Relaxed structures: P4/mcc TaTe4(100) on Im-3m W(110)

3 cells of TaTe4(100) on 19 of W(110), with [001] along [3-3-1]; the film is strained by +0.3% and −0.9% in the plane and +0.3% along its normal. The learned potential PET-MAD placed the film on the substrate, for up to three pairs of terminations. DFT then relaxed up to 6 Å on each side of the interface, with the rest of the substrate held and the rest of the film rigid, and the same atoms of each slab alone.

The interface (12 Ta, 48 Te and 114 W atoms), relaxed in r2SCAN+rVV10:
174
Lattice="-6.3832 2.5792 0 -7.295 -18.0543 0 0 0 38.4" pbc="T T F"
W -9.118 -16.762 7.052
W -12.765 -14.183 7.052
W -10.03 -14.183 7.052
W -7.294 -14.183 7.052
W -10.942 -11.604 7.052
W -8.206 -11.604 7.052
W -5.47 -11.604 7.052
W -9.118 -9.024 7.052
W -6.382 -9.024 7.052
W -3.647 -9.024 7.052
W -7.294 -6.445 7.052
W -4.559 -6.445 7.052
W -8.206 -3.866 7.052
W -5.47 -3.866 7.052
W -2.735 -3.866 7.052
W -6.382 -1.287 7.052
W -3.647 -1.287 7.052
W -0.911 -1.287 7.052
W -4.559 1.292 7.052
W -10.941 -15.474 9.203
W -8.206 -15.474 9.203
W -11.853 -12.895 9.203
W -9.118 -12.895 9.203
W -6.382 -12.895 9.203
W -10.03 -10.315 9.203
W -7.294 -10.315 9.203
W -4.558 -10.315 9.203
W -8.206 -7.736 9.203
W -5.47 -7.736 9.203
W -9.118 -5.157 9.203
W -6.382 -5.157 9.203
W -3.646 -5.157 9.203
W -7.294 -2.578 9.203
W -4.558 -2.578 9.203
W -1.823 -2.578 9.203
W -5.47 0.001 9.203
W -2.734 0.001 9.203
W 0.001 0.001 9.203
W -9.119 -16.765 11.431
W -12.766 -14.185 11.431
W -10.031 -14.185 11.431
W -7.295 -14.185 11.431
W -10.943 -11.606 11.431
W -8.207 -11.606 11.431
W -5.471 -11.606 11.431
W -9.119 -9.027 11.431
W -6.383 -9.027 11.431
W -3.648 -9.027 11.431
W -7.295 -6.448 11.431
W -4.559 -6.448 11.431
W -8.207 -3.869 11.431
W -5.471 -3.869 11.431
W -2.736 -3.869 11.431
W -6.383 -1.29 11.431
W -3.648 -1.29 11.431
W -0.912 -1.29 11.431
W -4.559 1.29 11.431
W -1.826 -2.585 13.649
W -13.674 -15.473 13.654
W -10.945 -15.476 13.658
W -8.204 -15.476 13.661
W -11.857 -12.889 13.658
W -9.117 -12.893 13.656
W -6.386 -12.885 13.668
W -10.032 -10.303 13.677
W -7.298 -10.308 13.683
W -4.553 -10.316 13.69
W -8.214 -7.732 13.69
W -5.473 -7.739 13.685
W -9.115 -5.167 13.69
W -6.394 -5.162 13.69
W -3.648 -5.171 13.68
W -7.294 -2.596 13.675
W -4.561 -2.593 13.666
W -5.467 -0.009 13.655
W -2.74 -0.001 13.655
W -0.894 -1.283 15.822
W -9.123 -16.758 15.902
W -12.766 -14.192 15.903
W -10.052 -14.209 15.855
W -7.298 -14.193 15.902
W -10.946 -11.599 15.872
W -8.233 -11.62 15.883
W -5.474 -11.618 15.948
W -6.396 -9.028 15.897
W -4.552 -6.446 15.896
W -2.712 -3.862 15.869
W -6.386 -1.3 15.876
W -3.658 -1.29 15.89
W -4.553 1.289 15.911
W -9.134 -9.021 15.985
W -3.648 -9.027 15.965
W -7.295 -6.448 15.965
W -8.195 -3.878 15.983
W -5.473 -3.86 15.951
W -9.173 -12.982 18.002
W -11.84 -12.858 18.046
W -1.772 -2.506 17.978
W -8.243 -15.485 18.09
W -6.394 -12.929 18.121
W -7.289 -10.374 18.082
W -5.47 -7.739 18.115
W -3.655 -5.101 18.073
W -4.546 -2.556 18.111
W -0.052 -0.05 18.062
W -5.484 -0.026 18.064
W -2.691 -0.012 18.063
W -10.925 -15.459 18.166
W -10.071 -10.349 18.207
W -4.618 -10.305 18.185
W -8.222 -7.757 18.218
W -6.331 -5.172 18.203
W -9.107 -5.138 18.218
W -7.267 -2.572 18.211
Te -13.028 -13.963 20.207
Te -8.299 -11.884 20.208
Te -2.549 -3.632 20.189
Te -6.411 -9.08 20.263
Te -4.522 -6.38 20.263
Te -4.081 0.697 20.276
Te -9.811 -8.647 20.417
Te -7.519 -4.282 20.467
Te -5.776 -13.326 22.164
Te -5.116 -2.544 22.248
Te -9.996 -14.808 22.549
Te -0.89 -1.18 22.526
Te -6.704 -6.486 23.479
Ta -7.174 -3.819 23.5
Te -4.333 -9.564 23.624
Ta -10.217 -9.645 23.712
Ta -12.311 -15.731 23.842
Ta -4.589 -4.788 23.75
Ta -9.078 -17.039 23.918
Ta -6.418 -11.283 23.867
Te -1.962 -3.904 24.113
Te -9.035 -12.186 24.186
Te -6.691 -15.722 24.254
Te -4.21 -0.287 24.26
Te -3.105 -6.719 25.119
Te -7.892 -9.37 25.308
Te -5.629 -3.424 25.816
Te -10.36 -15.505 25.95
Te -5.401 -12.706 25.903
Te -0.576 -0.583 25.938
Te -7.148 -16.776 27.997
Te -8.669 -11.359 27.995
Te -4.716 -10.758 27.997
Te -6.237 -5.341 27.995
Te -2.285 -4.739 27.997
Te -3.806 0.677 27.995
Te -9.917 -14.448 29.212
Te -5.896 -13.686 29.214
Te -7.485 -8.43 29.212
Te -3.464 -7.668 29.214
Te -5.054 -2.412 29.212
Te -1.032 -1.649 29.214
Ta -9.118 -17.076 30.101
Ta -12.311 -15.788 30.099
Ta -6.687 -11.058 30.101
Ta -9.879 -9.77 30.099
Ta -4.255 -5.04 30.101
Ta -7.448 -3.752 30.099
Te -6.748 -15.791 31.198
Te -9.064 -12.343 31.194
Te -4.316 -9.773 31.198
Te -6.632 -6.325 31.194
Te -1.885 -3.755 31.198
Te -4.201 -0.307 31.194
Te -10.476 -15.842 32.305
Te -5.332 -12.293 32.303
Te -8.045 -9.824 32.305
Te -2.9 -6.275 32.303
Te -5.613 -3.806 32.305
Te -0.468 -0.257 32.303

The strained slab of P4/mcc TaTe4(100) alone (12 Ta and 48 Te atoms), relaxed in r2SCAN+rVV10:
60
Lattice="-6.3832 2.5792 0 -7.295 -18.0543 0 0 0 24" pbc="T T F"
Te -7.074 -17.179 6.543
Te -4.643 -11.161 6.543
Te -8.315 -11.06 6.543
Te -2.211 -5.142 6.543
Te -5.883 -5.042 6.543
Te -3.451 0.976 6.543
Te -9.725 -14.548 7.677
Te -5.665 -13.69 7.677
Te -7.293 -8.53 7.677
Te -3.233 -7.671 7.677
Te -4.861 -2.512 7.677
Te -0.801 -1.653 7.677
Ta -8.911 -17.128 8.743
Ta -12.102 -15.839 8.743
Ta -6.479 -11.11 8.743
Ta -9.67 -9.821 8.743
Ta -4.047 -5.092 8.743
Ta -7.238 -3.803 8.743
Te -6.514 -15.791 9.66
Te -8.876 -12.447 9.66
Te -4.082 -9.773 9.66
Te -6.444 -6.429 9.66
Te -1.651 -3.755 9.66
Te -4.012 -0.411 9.66
Te -10.147 -15.591 10.863
Te -5.244 -12.646 10.863
Te -7.715 -9.573 10.863
Te -2.813 -6.628 10.863
Te -5.284 -3.555 10.863
Te -0.381 -0.61 10.863
Te -8.466 -11.407 13.05
Te -6.034 -5.389 13.05
Te -3.603 0.629 13.05
Te -6.945 -16.823 13.052
Te -4.513 -10.805 13.052
Te -2.082 -4.787 13.052
Te -9.714 -14.496 14.267
Te -5.693 -13.733 14.268
Te -7.282 -8.477 14.267
Te -3.261 -7.715 14.268
Te -4.851 -2.459 14.267
Te -0.83 -1.697 14.268
Ta -8.915 -17.124 15.155
Ta -12.108 -15.836 15.154
Ta -6.484 -11.106 15.155
Ta -9.676 -9.818 15.154
Ta -4.052 -5.088 15.155
Ta -7.245 -3.8 15.154
Te -8.861 -12.39 16.249
Te -6.429 -6.372 16.249
Te -3.998 -0.354 16.249
Te -6.545 -15.838 16.253
Te -4.113 -9.82 16.253
Te -1.682 -3.802 16.253
Te -10.274 -15.89 17.359
Te -5.129 -12.341 17.357
Te -7.842 -9.872 17.359
Te -2.697 -6.323 17.357
Te -5.41 -3.854 17.359
Te -0.265 -0.304 17.357
